Relaxed structures: Fm-3m PbF2(110) on Pn-3m Cu2O(110)

1 cell of PbF2(110) on 1 of Cu2O(110), with [1-10] along [001]; the film is strained by +1.7% and +1.7% in the plane and −1.8% along its normal. The learned potential PET-MAD placed the film on the substrate, for up to three pairs of terminations. DFT then relaxed up to 6 Å on each side of the interface, with the rest of the substrate held and the rest of the film rigid, and the same atoms of each slab alone.

The interface (32 Cu, 18 F, 16 O and 9 Pb atoms), relaxed in r2SCAN+rVV10:
75
Lattice="4.2398 0 0 0 5.996 0 0 0 53.76" pbc="T T F"
Cu 1.817 3.002 6.683
O 0.049 3.002 7.335
O 2.245 0.005 7.365
Cu 3.363 1.411 7.494
Cu 3.365 4.595 7.498
Cu 1.143 0.005 8.812
Cu 0.923 2.997 8.998
O 0.05 0.005 10.312
Cu 3.244 4.486 10.35
Cu 3.24 1.518 10.355
O 2.153 3.004 10.378
Cu 1.06 0 11.834
Cu 1.06 2.998 11.834
O 2.12 0 13.333
Cu 3.18 1.499 13.333
O 0 2.998 13.333
Cu 3.18 4.497 13.333
Cu 1.06 0 14.832
Cu 1.06 2.998 14.832
O 0 0 16.331
Cu 3.18 1.499 16.331
O 2.12 2.998 16.331
Cu 3.18 4.497 16.331
Cu 1.06 0 17.83
Cu 1.06 2.998 17.83
O 2.12 0 19.329
Cu 3.18 1.499 19.329
O 0 2.998 19.329
Cu 3.18 4.497 19.329
Cu 1.06 0 20.828
Cu 1.06 2.998 20.828
O 0 0 22.327
Cu 3.18 1.499 22.327
O 2.12 2.998 22.327
Cu 3.18 4.497 22.327
Cu 1.06 0 23.826
Cu 1.06 2.998 23.826
Cu 3.194 1.504 25.307
O 0.024 2.998 25.335
Cu 3.199 4.493 25.291
O 2.14 5.993 25.299
Cu 0.952 5.961 26.701
Cu 0.976 2.995 26.917
Cu 3.026 1.549 28.081
O 4.036 5.973 28.144
Cu 2.951 4.488 28.194
O 1.944 2.995 28.471
Cu 1.156 0.204 29.34
F 2.333 0.825 30.624
Pb 0.609 2.885 30.715
F 2.617 3.83 31.324
F 0.504 1.501 32.666
F 0.535 4.481 32.842
Pb 2.65 5.764 32.847
Pb 0.505 2.815 34.841
F 2.622 1.352 34.891
F 2.623 4.291 34.857
F 0.505 1.3 36.9
F 0.504 4.338 36.901
Pb 2.625 5.816 36.901
F 2.624 1.34 38.946
Pb 0.505 2.818 38.946
F 2.625 4.298 38.945
F 0.505 1.3 40.99
F 0.504 4.338 40.991
Pb 2.625 5.816 40.991
F 2.628 1.356 43.023
Pb 0.499 2.821 43.004
F 2.626 4.279 43.018
F 0.498 1.378 45.188
F 0.499 4.26 45.182
Pb 2.615 5.817 45.221
F 2.638 1.428 47
Pb 0.446 2.818 47.045
F 2.635 4.204 46.989

The strained slab of Fm-3m PbF2(110) alone (18 F and 9 Pb atoms), relaxed in r2SCAN+rVV10:
27
Lattice="4.2398 0 0 0 5.996 0 0 0 30.24" pbc="T T F"
F 2.646 1.418 7.104
Pb 0.454 2.805 7.054
F 2.647 4.189 7.107
F 0.503 1.361 8.895
F 0.502 4.252 8.894
Pb 2.623 5.804 8.87
F 2.633 1.345 11.059
Pb 0.509 2.807 11.079
F 2.63 4.266 11.062
F 0.51 1.287 13.075
F 0.51 4.325 13.076
Pb 2.63 5.804 13.076
F 2.63 1.327 15.121
Pb 0.51 2.806 15.121
F 2.63 4.285 15.12
F 0.51 1.287 17.165
F 0.51 4.325 17.166
Pb 2.63 5.804 17.166
F 2.633 1.344 19.198
Pb 0.504 2.808 19.179
F 2.631 4.266 19.193
F 0.503 1.366 21.364
F 0.505 4.248 21.357
Pb 2.621 5.805 21.396
F 2.643 1.416 23.176
Pb 0.452 2.805 23.221
F 2.641 4.191 23.164
